Relaxed structures from a DFT study of Sr on Ta's site in Ta2O5 (C2/c)

They can include metastable forms and reference structures, such as a clean host or a free molecule. Learned potentials proposed many of the starting structures, and made any amorphous part.

A periodic cell (O120SrTa47, charge +1), relaxed in r2SCAN:
168
Lattice="-12.8228 0 -0.0563 -3.7247 7.3006 -10.7666 -3.7247 -7.3006 -10.7666" pbc="T T T"
O -7.911 0.315 -20.683
O -10.568 -0.334 -19.57
O -13.076 0.303 -19.061
O -15.959 -0.255 -18.7
O -12.072 -2.072 -18.205
O -18.429 0.399 -18.093
Ta -10.204 -1.188 -17.634
O -8.428 -0.46 -17.604
Ta -16.651 1.271 -17.595
Ta -6.627 -1.117 -17.459
Ta -13.074 1.292 -17.502
O -14.829 1.961 -17.469
O -17.635 -2.065 -16.889
O -11.226 0.366 -16.903
O -17.66 2.835 -16.839
O -13.747 -0.262 -16.438
O -7.323 -2.645 -16.31
O -7.332 2.195 -16.279
O -10.224 -2.142 -16.057
O -10.211 2.725 -16.054
O -16.59 0.307 -15.989
O -12.733 -2.736 -15.51
O -6.305 -0.33 -15.454
O -12.72 2.085 -15.53
Ta -17.282 -1.198 -14.951
Ta -10.856 1.203 -15.009
Ta -10.896 -3.642 -14.924
Ta -13.752 -1.154 -14.86
O -9.094 0.484 -14.87
Ta -17.312 3.682 -14.928
O -9.118 -4.324 -14.827
Ta -7.331 -3.613 -14.761
O -15.506 -1.932 -14.831
O -15.546 2.957 -14.845
Ta -13.755 3.614 -14.788
Ta -7.324 1.21 -14.738
O -11.897 -0.323 -14.223
O -11.903 4.499 -14.208
O -5.484 -2.765 -14.136
O -5.484 2.133 -14.122
O -14.41 0.313 -13.695
O -14.403 5.129 -13.691
O -7.996 -2.122 -13.624
O -8.019 2.686 -13.6
O -14.453 -4.602 -13.532
O -17.329 -5.117 -13.389
O -10.888 -2.637 -13.374
O -10.859 2.115 -13.381
O -17.267 4.696 -13.359
O -17.297 -0.275 -13.345
O -13.385 -1.968 -12.906
O -7.011 -4.495 -12.776
O -6.965 0.367 -12.779
O -13.393 2.764 -12.842
O -7.066 5.218 -12.781
Ta -11.463 -1.081 -12.293
Ta -11.517 3.576 -12.287
Ta -11.599 -6.09 -12.228
Ta -5.155 -3.624 -12.216
Ta -14.276 -3.39 -12.15
Ta -5.13 1.248 -12.208
O -16.179 1.944 -12.16
O -9.787 4.372 -12.16
Ta -5.396 6.031 -12.223
Ta -8.075 -6.037 -12.104
O -9.863 -5.309 -12.146
O -16.148 -3.05 -12.056
O -9.72 -0.415 -12.122
Ta -14.407 1.226 -12.088
Ta -7.947 -1.183 -12.049
Ta -8.056 3.595 -12.003
Ta -14.242 5.957 -12.035
O -12.523 5.156 -11.581
O -6.141 -2.056 -11.462
O -12.558 0.379 -11.528
O -6.18 2.779 -11.46
O -12.827 -4.609 -11.397
O -16.516 -6.598 -11.31
O -15.04 -0.319 -10.986
O -15.146 4.522 -11.032
O -8.723 7.07 -10.953
O -8.656 -2.666 -10.941
O -8.72 2.138 -10.911
O -11.624 -2.149 -10.789
O -11.55 2.695 -10.67
O -11.568 -7.012 -10.643
O -5.157 -4.59 -10.636
O -5.142 0.311 -10.611
O -5.223 5.128 -10.646
O -13.97 6.729 -10.216
O -7.688 -5.184 -10.11
O -14.159 -2.89 -10.124
O -7.654 -0.326 -10.077
O -14.079 2.093 -10.139
O -7.689 4.517 -10.107
Sr -14.905 -5.784 -9.672
Ta -5.991 -6.03 -9.549
O -10.423 -4.31 -9.486
Ta -12.182 -3.58 -9.511
Ta -5.815 -1.174 -9.503
Ta -12.255 1.225 -9.54
Ta -5.853 3.61 -9.509
O -10.462 5.346 -9.495
Ta -12.269 6.093 -9.492
O -4.051 -1.903 -9.417
Ta -15.105 -1.215 -9.361
O -10.481 0.475 -9.444
O -4.061 2.943 -9.413
Ta -15.111 3.65 -9.398
Ta -8.731 6.075 -9.393
Ta -8.68 -3.57 -9.334
Ta -8.718 1.175 -9.317
O -6.819 -2.745 -8.774
O -13.269 -0.321 -8.83
O -6.865 2.091 -8.765
O -13.239 4.49 -8.813
O -12.981 -5.044 -8.606
O -9.354 -2.09 -8.253
O -2.896 5.182 -8.257
O -3.164 -4.387 -8.198
O -2.957 0.304 -8.248
O -9.37 2.693 -8.225
O -5.824 -5.122 -7.962
O -12.147 -2.542 -8.006
O -12.244 2.161 -7.962
O -5.833 4.6 -7.957
O -5.826 -0.244 -7.916
O -14.763 2.803 -7.455
O -8.328 -4.47 -7.446
O -14.708 -2.041 -7.449
O -8.344 0.366 -7.392
Ta -12.914 3.689 -6.861
Ta -6.46 -3.565 -6.842
Ta -12.914 -1.14 -6.845
Ta -6.514 1.252 -6.806
O -11.139 4.394 -6.773
O -11.132 -0.416 -6.725
Ta -2.97 1.284 -6.673
O -4.743 1.983 -6.744
Ta -9.361 3.702 -6.677
Ta -2.942 -3.602 -6.644
O -4.741 -2.837 -6.641
Ta -9.389 -1.164 -6.637
O -7.52 -2.055 -6.083
O -13.957 0.387 -6.133
O -7.533 2.8 -6.081
O -10.03 -2.701 -5.588
O -3.653 -0.25 -5.596
O -10.046 2.222 -5.506
O -12.91 -2.119 -5.29
O -12.932 2.718 -5.293
O -6.52 0.3 -5.231
O -9.041 -0.314 -4.714
O -2.627 2.113 -4.726
O -2.597 -2.715 -4.617
Ta -13.617 1.216 -4.192
Ta -7.195 -1.236 -4.148
O -11.84 0.518 -4.06
O -5.43 -1.922 -4.041
Ta -3.658 -1.19 -4.029
Ta -10.064 1.227 -3.959
O -1.841 -0.308 -3.394
O -8.222 2.14 -3.372
O -4.358 0.304 -2.899
O -7.233 -0.264 -2.557
O -9.743 0.345 -2.023
O -12.526 -0.474 -1.319
O -2.564 0.361 -0.761

A periodic cell (O120SrTa47, charge +3), relaxed in r2SCAN:
168
Lattice="-12.8228 0 -0.0563 -3.7247 7.3006 -10.7666 -3.7247 -7.3006 -10.7666" pbc="T T T"
O -8.005 0.31 -20.13
O -10.662 -0.444 -19.506
O -13.113 0.264 -19.061
O -16.232 -0.237 -18.735
O -12.123 -2.134 -18.197
O -18.762 0.618 -17.964
O -6.969 1.607 -17.807
Ta -10.263 -1.278 -17.602
Ta -16.538 1.333 -17.633
O -8.494 -0.582 -17.462
Ta -13.012 1.212 -17.496
O -14.797 1.978 -17.491
Ta -6.777 -1.406 -17.33
O -17.679 -2.084 -16.908
O -11.242 0.326 -16.892
O -17.668 2.821 -16.832
O -13.773 -0.271 -16.437
O -7.292 2.038 -16.422
O -7.403 -2.834 -16.295
O -16.684 0.293 -16.073
O -10.255 -2.215 -16.016
O -10.176 2.705 -16.049
O -12.749 -2.783 -15.513
O -6.369 -0.405 -15.468
O -12.681 2.055 -15.522
Ta -17.265 -1.221 -14.99
Ta -10.925 -3.701 -14.908
O -15.497 -1.926 -14.939
Ta -13.73 -1.193 -14.867
Ta -10.87 1.221 -14.95
Ta -17.19 3.614 -14.87
O -9.141 -4.412 -14.775
O -9.075 0.478 -14.842
O -15.473 2.876 -14.827
Ta -13.68 3.625 -14.782
Ta -7.364 -3.77 -14.637
Ta -7.314 1.046 -14.55
O -11.881 -0.352 -14.212
O -5.475 2.094 -14.155
O -11.874 4.485 -14.198
O -5.487 -2.787 -14.147
O -14.399 0.27 -13.696
O -7.971 2.716 -13.717
O -14.396 5.083 -13.705
O -8.005 -2.174 -13.64
O -17.377 -5.117 -13.502
O -14.521 -4.668 -13.478
O -10.899 -2.697 -13.356
O -17.318 -0.245 -13.415
O -10.851 2.125 -13.358
O -17.279 4.631 -13.347
O -13.385 -2.039 -12.92
O -6.994 -4.515 -12.76
O -6.995 0.321 -12.789
O -13.351 2.746 -12.835
O -7.004 5.239 -12.785
O -16.177 -2.67 -12.403
Ta -5.024 -3.626 -12.308
Ta -11.46 -1.137 -12.289
Ta -11.645 -6.116 -12.202
Ta -14.408 -3.364 -12.164
Ta -5.063 1.242 -12.199
O -16.144 1.942 -12.163
Ta -11.513 3.638 -12.223
O -9.745 4.353 -12.157
Ta -5.141 6.144 -12.169
O -9.874 -5.338 -12.098
O -9.719 -0.48 -12.117
Ta -14.351 1.223 -12.117
Ta -7.978 3.639 -12.091
Ta -14.436 5.981 -12.071
Ta -7.966 -1.326 -12.002
Ta -8.103 -6 -11.93
O -6.154 -2.131 -11.478
O -12.557 0.343 -11.528
O -6.159 2.757 -11.499
O -12.537 5.142 -11.536
O -12.846 -4.623 -11.397
O -3.847 -4.769 -11.102
O -15.055 -0.314 -11.014
O -8.666 2.131 -10.98
O -15.126 4.462 -11.026
O -8.73 -2.743 -10.95
O -8.692 7.03 -10.928
O -11.672 -2.181 -10.763
O -11.538 2.669 -10.653
O -11.592 -7.021 -10.607
O -5.129 0.251 -10.65
O -5.196 5.118 -10.644
O -5.144 -4.486 -10.451
O -14.017 6.7 -10.257
O -14.256 -2.923 -10.169
O -7.706 -5.164 -10.12
O -7.646 -0.375 -10.113
O -14.07 2.044 -10.133
O -7.697 4.484 -10.13
Sr -15.081 -5.927 -9.789
Ta -12.237 -3.652 -9.567
Ta -12.225 1.183 -9.553
Ta -5.899 -6.287 -9.47
O -10.48 -4.36 -9.454
O -4.043 -1.971 -9.459
Ta -5.811 -1.237 -9.522
O -10.459 0.451 -9.471
Ta -5.847 3.604 -9.533
O -10.522 5.332 -9.478
Ta -12.342 6.048 -9.55
Ta -15.12 -1.192 -9.412
Ta -8.685 1.18 -9.401
O -4.074 2.897 -9.427
Ta -15.112 3.573 -9.407
Ta -8.763 5.983 -9.378
Ta -8.709 -3.641 -9.313
O -6.843 -2.779 -8.786
O -13.271 -0.374 -8.816
O -6.861 2.059 -8.802
O -13.271 4.45 -8.816
O -13.195 -5.036 -8.608
O -9.369 -2.126 -8.262
O -2.983 0.238 -8.237
O -9.374 2.646 -8.25
O -2.915 5.119 -8.227
O -12.199 -2.607 -8.034
O -12.241 2.116 -7.966
O -5.871 -5.175 -7.929
O -5.813 -0.291 -7.945
O -5.856 4.54 -7.944
O -14.751 -2.153 -7.506
O -14.775 2.733 -7.451
O -8.331 -4.498 -7.431
O -8.326 0.329 -7.426
Ta -6.442 -3.672 -6.885
Ta -12.821 -1.176 -6.877
Ta -12.925 3.637 -6.893
O -4.597 -3.05 -6.824
Ta -6.526 1.215 -6.84
O -11.16 4.35 -6.798
Ta -9.302 -1.21 -6.654
O -11.093 -0.47 -6.71
O -4.744 1.924 -6.749
Ta -9.395 3.611 -6.679
Ta -2.991 1.213 -6.647
Ta -2.81 -3.405 -6.347
O -13.935 0.313 -6.152
O -7.491 -2.095 -6.099
O -7.545 2.745 -6.08
O -10.003 -2.737 -5.597
O -3.603 -0.318 -5.53
O -10.071 2.177 -5.489
O -12.955 -2.194 -5.316
O -6.504 0.267 -5.256
O -12.935 2.677 -5.319
O -9.022 -0.336 -4.707
O -2.642 2.042 -4.726
O -2.656 -2.767 -4.622
Ta -13.584 1.145 -4.259
Ta -7.177 -1.232 -4.144
O -11.825 0.448 -4.071
O -5.399 -1.927 -4.029
Ta -10.066 1.186 -3.928
Ta -3.701 -1.067 -3.829
O -1.796 -0.346 -3.354
O -8.255 2.105 -3.351
O -4.362 0.385 -2.836
O -7.209 -0.271 -2.554
O -9.717 0.297 -2.019
O -12.452 -0.484 -1.352
O -2.467 0.391 -0.692

A periodic cell (O120SrTa47, charge -2, atomic moments summing to 0.9 μB), relaxed in r2SCAN:
168
Lattice="-12.8228 0 -0.0563 -3.7247 7.3006 -10.7666 -3.7247 -7.3006 -10.7666" pbc="T T T"
O -8.141 0.172 -20.183
O -10.698 -0.344 -19.5
O -13.171 0.256 -19.022
O -16.006 -0.282 -18.741
O -12.098 -2.103 -18.183
O -18.481 0.343 -18.03
Ta -10.242 -1.18 -17.623
Ta -16.7 1.239 -17.633
O -8.469 -0.504 -17.47
Ta -13.123 1.252 -17.468
O -14.883 1.927 -17.485
Ta -6.675 -1.179 -17.418
O -17.659 -2.099 -16.877
O -11.255 0.35 -16.879
O -17.676 2.81 -16.86
O -13.755 -0.275 -16.354
O -7.34 -2.707 -16.295
O -7.35 2.175 -16.286
O -10.265 -2.17 -16.05
O -16.63 0.277 -16.021
O -10.242 2.707 -16.031
O -12.759 -2.787 -15.504
O -12.744 2.069 -15.51
O -6.341 -0.362 -15.431
Ta -10.896 1.195 -14.953
Ta -10.893 -3.662 -14.923
O -15.531 -1.949 -14.853
Ta -17.303 -1.215 -14.947
Ta -17.32 3.654 -14.922
O -9.121 -4.364 -14.822
Ta -13.76 -1.223 -14.784
O -9.117 0.489 -14.836
O -15.546 2.927 -14.838
Ta -13.765 3.613 -14.771
Ta -7.334 -3.65 -14.722
Ta -7.346 1.2 -14.733
O -11.917 -0.342 -14.21
O -11.89 4.482 -14.206
O -5.516 -2.771 -14.138
O -5.5 2.094 -14.134
O -14.398 -4.52 -13.69
O -14.385 5.108 -13.679
O -8.03 -2.15 -13.617
O -14.441 0.27 -13.648
O -8.006 2.699 -13.602
O -17.347 -5.101 -13.4
O -10.89 -2.691 -13.357
O -17.315 -0.269 -13.361
O -10.887 2.124 -13.361
O -17.312 4.627 -13.355
O -13.384 -2.038 -12.875
O -7.015 -4.503 -12.769
O -6.999 0.35 -12.772
O -13.402 2.746 -12.827
O -7.005 5.233 -12.76
Ta -11.566 -1.178 -12.253
Ta -11.608 -6.064 -12.218
O -9.836 -5.34 -12.165
Ta -5.155 -3.632 -12.187
O -16.252 -2.784 -12.186
Ta -5.158 1.232 -12.204
Ta -11.543 3.628 -12.245
O -9.778 4.361 -12.151
Ta -5.152 6.133 -12.168
Ta -14.476 -3.502 -12.07
O -9.79 -0.467 -12.147
Ta -14.423 1.227 -12.074
O -16.203 1.929 -12.149
Ta -14.4 6.057 -12.067
Ta -8.061 -6.042 -12.05
Ta -8.024 -1.191 -12.047
Ta -8.003 3.677 -12.038
O -15.236 -5.195 -11.711
O -12.533 5.144 -11.571
O -12.624 -4.523 -11.462
O -6.194 -2.095 -11.451
O -12.588 0.356 -11.505
O -6.181 2.77 -11.457
O -15.111 4.505 -11.016
O -8.71 -2.672 -10.929
O -15.07 -0.29 -10.937
O -8.692 2.167 -10.92
O -8.718 7.04 -10.943
O -11.541 -7.035 -10.662
O -11.62 -2.139 -10.695
O -11.557 2.678 -10.659
O -5.178 5.094 -10.652
O -5.109 -4.629 -10.631
O -5.167 0.276 -10.627
O -13.944 6.71 -10.264
O -7.753 -5.183 -10.145
O -14.176 -2.868 -10.145
O -7.677 -0.337 -10.095
O -14.082 2.076 -10.12
O -7.68 4.52 -10.095
Sr -15.216 -6.067 -9.574
Ta -5.883 -6.14 -9.522
O -10.465 -4.354 -9.458
Ta -12.24 -3.681 -9.535
Ta -5.85 -1.222 -9.518
Ta -12.247 1.2 -9.542
Ta -5.84 3.626 -9.513
O -10.468 5.305 -9.49
Ta -12.263 6.057 -9.545
Ta -8.694 -3.653 -9.361
O -4.072 -1.913 -9.421
O -10.472 0.477 -9.449
Ta -8.704 1.201 -9.355
O -4.063 2.922 -9.4
Ta -15.105 3.635 -9.398
Ta -8.735 6.066 -9.372
Ta -15.12 -1.224 -9.343
O -6.857 -2.767 -8.78
O -13.272 -0.34 -8.815
O -6.86 2.086 -8.772
O -13.251 4.474 -8.808
O -13.113 -5.132 -8.685
O -9.377 -2.135 -8.259
O -3.117 -4.316 -8.221
O -2.971 0.283 -8.217
O -9.376 2.689 -8.235
O -2.914 5.15 -8.233
O -12.228 -2.627 -8.006
O -12.247 2.143 -7.962
O -5.839 4.611 -7.958
O -5.843 -5.12 -7.931
O -5.839 -0.261 -7.944
O -8.377 -4.513 -7.435
O -14.739 -2.026 -7.42
O -8.345 0.349 -7.407
O -14.762 2.771 -7.433
Ta -12.898 -1.188 -6.852
Ta -12.928 3.668 -6.863
Ta -6.47 -3.64 -6.848
Ta -6.518 1.229 -6.822
O -11.15 4.372 -6.772
Ta -9.355 -1.213 -6.671
O -11.125 -0.468 -6.734
O -4.738 1.944 -6.731
Ta -9.374 3.675 -6.674
Ta -2.962 -3.596 -6.632
O -4.766 -2.856 -6.636
Ta -2.965 1.244 -6.63
O -7.534 -2.082 -6.096
O -13.931 0.363 -6.113
O -7.533 2.773 -6.094
O -10.039 -2.722 -5.58
O -10.043 2.161 -5.55
O -3.613 -0.266 -5.525
O -12.904 -2.152 -5.282
O -6.508 0.26 -5.26
O -12.914 2.702 -5.29
O -9.02 -0.351 -4.725
O -2.614 2.091 -4.704
O -2.588 -2.738 -4.613
Ta -13.588 1.2 -4.182
Ta -7.173 -1.261 -4.141
O -5.394 -1.937 -4.02
O -11.81 0.512 -4.042
Ta -10.014 1.181 -3.99
Ta -3.623 -1.218 -3.937
O -1.778 -0.326 -3.354
O -8.205 2.095 -3.42
O -4.308 0.298 -2.861
O -7.199 -0.266 -2.591
O -9.687 0.34 -2.066
O -12.456 -0.52 -1.362
O -2.51 0.355 -0.723

A periodic cell (O120SrTa47, atomic moments summing to 0.9 μB), relaxed in r2SCAN:
168
Lattice="-12.8228 0 -0.0563 -3.7247 7.3006 -10.7666 -3.7247 -7.3006 -10.7666" pbc="T T T"
O -8.039 0.244 -20.145
O -10.673 -0.38 -19.512
O -13.144 0.266 -19.047
O -15.972 -0.291 -18.68
O -12.095 -2.125 -18.184
O -18.472 0.352 -18.099
Ta -10.236 -1.226 -17.632
Ta -16.728 1.252 -17.626
Ta -6.664 -1.159 -17.461
O -8.469 -0.518 -17.503
Ta -13.135 1.276 -17.504
O -14.889 1.937 -17.501
O -17.655 -2.099 -16.893
O -11.254 0.328 -16.897
O -17.685 2.813 -16.855
O -13.775 -0.283 -16.429
O -7.326 -2.696 -16.302
O -7.348 2.17 -16.278
O -10.258 -2.186 -16.046
O -16.634 0.278 -16.016
O -10.236 2.697 -16.037
O -12.757 -2.778 -15.503
O -6.327 -0.369 -15.452
O -12.738 2.038 -15.529
Ta -17.296 -1.226 -14.96
Ta -10.864 1.14 -15.037
Ta -10.895 -3.68 -14.921
Ta -13.761 -1.19 -14.86
O -9.1 0.453 -14.863
Ta -17.331 3.65 -14.914
O -9.119 -4.359 -14.815
O -15.521 -1.958 -14.834
O -15.551 2.918 -14.847
Ta -13.767 3.569 -14.796
Ta -7.327 -3.647 -14.746
Ta -7.326 1.183 -14.738
O -11.907 -0.367 -14.222
O -11.873 4.45 -14.202
O -5.49 -2.797 -14.129
O -5.487 2.067 -14.138
O -14.416 0.278 -13.687
O -14.376 5.083 -13.711
O -8.004 -2.156 -13.617
O -7.988 2.68 -13.601
O -14.463 -4.653 -13.524
O -17.316 -5.133 -13.406
O -10.901 -2.681 -13.365
O -10.834 2.035 -13.381
O -17.299 -0.308 -13.35
O -17.346 4.593 -13.343
O -13.399 -2.002 -12.907
O -7.001 -4.53 -12.765
O -6.974 0.337 -12.773
O -13.376 2.728 -12.835
O -6.998 5.244 -12.742
Ta -11.477 -1.136 -12.276
Ta -11.456 3.488 -12.309
Ta -11.588 -6.118 -12.231
Ta -5.167 -3.681 -12.191
Ta -14.286 -3.428 -12.153
Ta -5.131 1.21 -12.211
O -16.179 1.907 -12.157
O -9.753 4.332 -12.167
Ta -5.265 6.104 -12.186
O -9.869 -5.325 -12.142
O -16.156 -3.091 -12.053
O -9.735 -0.451 -12.12
Ta -14.403 1.197 -12.087
Ta -8.075 -6.058 -12.035
Ta -7.964 -1.213 -12.041
Ta -7.988 3.63 -12.024
Ta -14.085 5.86 -12.043
O -12.412 5.101 -11.565
O -12.565 0.336 -11.522
O -6.154 2.766 -11.461
O -12.828 -4.641 -11.418
O -6.155 -2.114 -11.446
O -15.048 -0.341 -10.974
O -15.092 4.491 -11.035
O -8.694 -2.677 -10.938
O -8.678 2.15 -10.913
O -8.797 7.033 -10.939
O -11.655 -2.202 -10.779
O -5.109 -4.708 -10.651
O -11.532 2.64 -10.677
O -5.156 5.13 -10.651
O -11.559 -7.041 -10.641
O -5.152 0.266 -10.622
O -13.958 6.699 -10.243
O -7.745 -5.181 -10.123
O -14.181 -2.917 -10.136
O -7.654 -0.349 -10.085
O -14.069 2.059 -10.134
O -7.657 4.516 -10.106
Sr -15.134 -5.889 -9.798
Ta -5.892 -6.163 -9.496
O -10.464 -4.347 -9.48
Ta -12.237 -3.666 -9.508
Ta -5.83 -1.217 -9.498
O -10.467 0.454 -9.457
Ta -12.248 1.182 -9.535
Ta -5.844 3.602 -9.518
O -10.478 5.297 -9.453
Ta -12.256 6.082 -9.474
Ta -8.692 -3.647 -9.363
O -4.061 -1.936 -9.42
Ta -15.112 -1.248 -9.358
O -4.056 2.918 -9.429
Ta -15.104 3.615 -9.399
Ta -8.745 6.054 -9.379
Ta -8.705 1.173 -9.342
O -6.85 -2.766 -8.774
O -13.266 -0.363 -8.827
O -6.852 2.08 -8.769
O -13.244 4.47 -8.813
O -13.1 -5.14 -8.685
O -9.373 -2.128 -8.254
O -3.12 -4.399 -8.203
O -2.966 0.271 -8.241
O -9.374 2.662 -8.226
O -2.914 5.127 -8.248
O -12.207 -2.628 -7.995
O -12.242 2.134 -7.965
O -5.825 4.581 -7.959
O -5.872 -5.131 -7.931
O -5.824 -0.27 -7.922
O -14.76 2.761 -7.459
O -8.379 -4.495 -7.434
O -14.732 -2.051 -7.435
O -8.338 0.338 -7.401
Ta -6.476 -3.625 -6.851
Ta -12.923 3.672 -6.875
Ta -12.913 -1.192 -6.838
Ta -6.521 1.217 -6.808
O -11.149 4.365 -6.77
O -4.767 -2.862 -6.65
Ta -9.377 -1.212 -6.66
O -11.137 -0.47 -6.736
Ta -2.976 1.243 -6.662
O -4.744 1.947 -6.742
Ta -9.376 3.659 -6.67
Ta -2.968 -3.614 -6.643
O -7.531 -2.078 -6.078
O -13.948 0.355 -6.132
O -7.54 2.761 -6.075
O -10.027 -2.741 -5.589
O -3.629 -0.268 -5.551
O -10.052 2.174 -5.507
O -12.913 -2.153 -5.273
O -12.922 2.703 -5.3
O -6.512 0.263 -5.237
O -9.035 -0.351 -4.705
O -2.619 2.085 -4.724
O -2.603 -2.736 -4.61
Ta -7.186 -1.282 -4.153
Ta -13.601 1.206 -4.217
O -11.836 0.489 -4.079
O -5.405 -1.936 -4.02
Ta -3.635 -1.203 -3.966
Ta -10.054 1.179 -3.961
O -1.799 -0.317 -3.355
O -8.229 2.102 -3.373
O -4.33 0.29 -2.852
O -7.22 -0.29 -2.568
O -9.717 0.295 -2.032
O -12.346 -0.688 -1.648
O -12.893 0.345 -0.917
O -2.634 0.32 -0.655

A periodic cell (O120SrTa47, charge +2, atomic moments summing to 0.9 μB), relaxed in r2SCAN:
168
Lattice="-12.8228 0 -0.0563 -3.7247 7.3006 -10.7666 -3.7247 -7.3006 -10.7666" pbc="T T T"
O -7.975 0.327 -20.208
O -10.636 -0.427 -19.498
O -13.096 0.283 -19.054
O -16.162 -0.238 -18.725
O -12.105 -2.116 -18.177
O -6.712 1.735 -18.241
O -18.686 0.708 -18.046
Ta -10.24 -1.26 -17.597
Ta -16.493 1.361 -17.641
O -8.476 -0.531 -17.481
Ta -12.98 1.244 -17.491
O -14.756 2.02 -17.489
Ta -6.773 -1.376 -17.324
O -17.674 -2.075 -16.918
O -11.227 0.339 -16.885
O -17.612 2.804 -16.796
O -13.76 -0.252 -16.437
O -7.403 -2.801 -16.304
O -16.65 0.295 -16.1
O -7.39 2.241 -16.139
O -10.237 -2.197 -16.01
O -10.182 2.715 -16.046
O -12.734 -2.765 -15.5
O -6.337 -0.348 -15.519
O -12.679 2.056 -15.513
Ta -17.255 -1.189 -14.997
Ta -10.917 -3.681 -14.898
O -15.487 -1.909 -14.944
Ta -13.726 -1.165 -14.866
Ta -10.848 1.228 -14.943
Ta -17.191 3.623 -14.859
O -9.13 -4.396 -14.779
O -9.091 0.455 -14.819
O -15.467 2.879 -14.806
Ta -13.674 3.613 -14.766
Ta -7.356 -3.753 -14.642
Ta -7.338 1.148 -14.645
O -5.483 -2.763 -14.16
O -11.875 -0.339 -14.204
O -11.864 4.482 -14.188
O -5.463 2.121 -14.113
O -14.397 0.274 -13.679
O -14.38 5.09 -13.699
O -7.995 -2.152 -13.648
O -7.997 2.673 -13.568
O -17.373 -5.095 -13.509
O -14.513 -4.668 -13.455
O -17.292 -0.232 -13.424
O -10.88 -2.681 -13.348
O -10.841 2.13 -13.346
O -17.26 4.648 -13.333
O -13.365 -2.022 -12.924
O -6.988 -4.5 -12.776
O -6.949 0.335 -12.772
O -13.355 2.738 -12.816
O -6.978 5.236 -12.765
O -16.165 -2.655 -12.416
Ta -5.028 -3.594 -12.319
Ta -11.449 -1.115 -12.283
Ta -11.619 -6.114 -12.202
Ta -14.396 -3.337 -12.169
Ta -5.101 1.247 -12.196
Ta -11.509 3.625 -12.208
Ta -5.114 6.145 -12.151
O -9.849 -5.344 -12.109
O -9.709 -0.459 -12.109
Ta -14.372 1.214 -12.088
O -16.154 1.925 -12.147
O -9.753 4.371 -12.123
Ta -14.411 5.97 -12.061
Ta -8.074 -6.015 -11.95
Ta -7.927 -1.245 -12.044
Ta -7.981 3.672 -12.024
O -6.141 -2.107 -11.486
O -12.546 0.349 -11.515
O -12.526 5.139 -11.532
O -12.814 -4.614 -11.409
O -6.149 2.768 -11.446
O -3.87 -4.73 -11.111
O -8.688 -2.695 -10.952
O -15.027 -0.332 -10.976
O -15.118 4.459 -11.02
O -8.671 2.159 -10.913
O -8.676 7.034 -10.92
O -11.666 -2.171 -10.765
O -11.573 -7.023 -10.609
O -5.115 0.257 -10.636
O -11.534 2.666 -10.635
O -5.178 5.122 -10.623
O -5.171 -4.468 -10.466
O -14.254 -2.949 -10.178
O -13.996 6.684 -10.237
O -7.686 -5.159 -10.132
O -7.633 -0.359 -10.098
O -14.069 2.046 -10.118
O -7.675 4.503 -10.08
Sr -15.03 -5.901 -9.939
Ta -12.204 -3.657 -9.577
Ta -5.872 -6.271 -9.474
O -10.448 -4.349 -9.479
O -4.043 -1.978 -9.464
Ta -5.803 -1.22 -9.518
Ta -12.225 1.175 -9.535
Ta -5.827 3.605 -9.509
O -10.497 5.333 -9.465
Ta -12.316 6.054 -9.531
Ta -8.672 -3.615 -9.353
Ta -15.115 -1.232 -9.368
O -10.456 0.449 -9.449
Ta -8.682 1.174 -9.367
O -4.056 2.902 -9.396
Ta -15.098 3.588 -9.389
Ta -8.749 6.011 -9.355
O -6.829 -2.773 -8.787
O -13.268 -0.38 -8.807
O -6.848 2.069 -8.77
O -13.254 4.452 -8.809
O -13.147 -5.065 -8.64
O -9.354 -2.131 -8.252
O -2.977 0.218 -8.215
O -9.367 2.648 -8.216
O -2.899 5.141 -8.222
O -12.185 -2.624 -8.037
O -12.239 2.121 -7.956
O -5.838 -5.17 -7.927
O -5.806 -0.284 -7.934
O -5.83 4.555 -7.92
O -14.744 -2.219 -7.499
O -8.306 -4.49 -7.439
O -8.321 0.331 -7.4
O -14.766 2.739 -7.444
Ta -6.425 -3.667 -6.888
O -4.6 -3.018 -6.85
Ta -12.844 -1.211 -6.871
Ta -12.914 3.649 -6.882
Ta -6.516 1.218 -6.822
O -11.148 4.358 -6.786
O -11.105 -0.494 -6.714
O -4.734 1.926 -6.737
Ta -9.379 3.628 -6.66
Ta -9.311 -1.216 -6.646
Ta -2.979 1.213 -6.639
Ta -2.851 -3.548 -6.346
O -7.481 -2.09 -6.09
O -13.934 0.307 -6.141
O -7.534 2.755 -6.065
O -9.988 -2.739 -5.579
O -3.605 -0.295 -5.509
O -10.061 2.191 -5.467
O -12.908 -2.19 -5.295
O -12.924 2.68 -5.315
O -6.496 0.267 -5.241
O -2.596 -2.746 -4.657
O -9.019 -0.333 -4.694
O -2.633 2.063 -4.729
Ta -13.576 1.148 -4.251
Ta -7.162 -1.246 -4.143
O -11.814 0.462 -4.058
O -5.381 -1.935 -4.021
Ta -10.05 1.187 -3.917
Ta -3.661 -1.111 -3.844
O -1.775 -0.339 -3.343
O -8.242 2.117 -3.345
O -4.326 0.353 -2.83
O -7.201 -0.27 -2.559
O -9.707 0.304 -2
O -12.422 -0.477 -1.339
O -2.456 0.396 -0.697
